Relaxed point defects in In3GaO6 (Ia-3)

Each is one defect in a periodic cell, named by the atoms that it adds and removes. Nearby atoms may have rearranged, and its site needn't be the most stable one. Unless it was free, the lattice is the bulk crystal's, which may come from another functional.

One O vacancy (Ga8In24O47), relaxed in HSE06:
79
Lattice="0 0 -9.92 0 9.92 0 9.92 9.92 -9.92" pbc="T T T"
Ga 9.908 9.934 -19.81
O 9.034 11.243 -18.526
O 8.634 15.73 -18.532
In 9.911 17.328 -17.746
In 7.754 9.91 -17.381
In 9.909 12.401 -16.972
O 8.627 14.009 -16.208
O 8.982 18.448 -16.201
O 8.584 11.166 -15.732
O 6.262 16.156 -15.745
Ga 9.829 19.682 -15.011
Ga 4.956 4.972 -14.87
In 7.382 7.776 -14.852
In 7.434 12.762 -14.878
Ga 9.913 14.901 -14.878
O 6.273 11.213 -14.011
O 8.596 16.171 -14
O 4.09 6.313 -13.583
O 5.821 8.612 -13.578
O 8.623 9.061 -13.585
O 9.076 13.554 -13.632
O 6.261 14.023 -13.55
O 3.685 10.787 -13.536
In 4.971 12.425 -12.745
In 9.913 17.385 -12.736
In 2.847 4.983 -12.383
In 7.08 9.939 -12.391
In 7.824 14.862 -12.386
In 4.953 7.459 -12.017
O 8.662 10.783 -11.256
O 1.308 4.124 -11.21
O 3.664 9.084 -11.223
O 5.834 11.259 -11.196
O 4.102 13.576 -11.186
O 6.249 15.748 -11.24
O 9.055 16.209 -11.197
O 3.646 6.266 -10.767
O 6.275 8.651 -10.773
O 8.659 13.568 -10.829
O 1.315 11.193 -10.664
In 2.487 2.863 -9.892
Ga 4.967 4.969 -9.915
In 2.48 7.821 -9.896
Ga 4.951 9.94 -9.908
In 7.469 12.056 -9.939
In 7.435 16.999 -9.925
O 8.592 8.637 -9.056
O 6.293 13.6 -9.058
O 1.331 6.243 -9.045
O 3.636 11.216 -9.026
O 0.868 3.639 -8.604
O 3.688 4.114 -8.58
O 5.827 6.293 -8.628
O 4.08 8.619 -8.615
O 6.232 10.803 -8.604
O 1.269 9.058 -8.538
In 4.955 12.408 -7.786
In 2.12 4.965 -7.42
In 2.821 9.946 -7.401
In 7.073 14.875 -7.446
In 4.937 7.443 -7.076
O 3.661 5.848 -6.263
O 6.214 9.06 -6.269
O 0.858 6.297 -6.224
O 4.038 11.279 -6.213
O 5.825 13.56 -6.237
O 1.239 10.775 -6.134
O 1.314 3.681 -5.802
O 3.62 8.654 -5.806
In 2.471 7.114 -4.935
Ga 4.945 9.94 -4.949
In 2.441 12.069 -4.842
O 3.666 3.715 -4.082
O 1.279 8.747 -4.082
O 1.286 5.881 -3.617
In 2.104 10.006 -2.419
In 0.137 2.449 -2.22
O 0.872 8.612 -1.264
Ga 0.008 4.942 -0.007
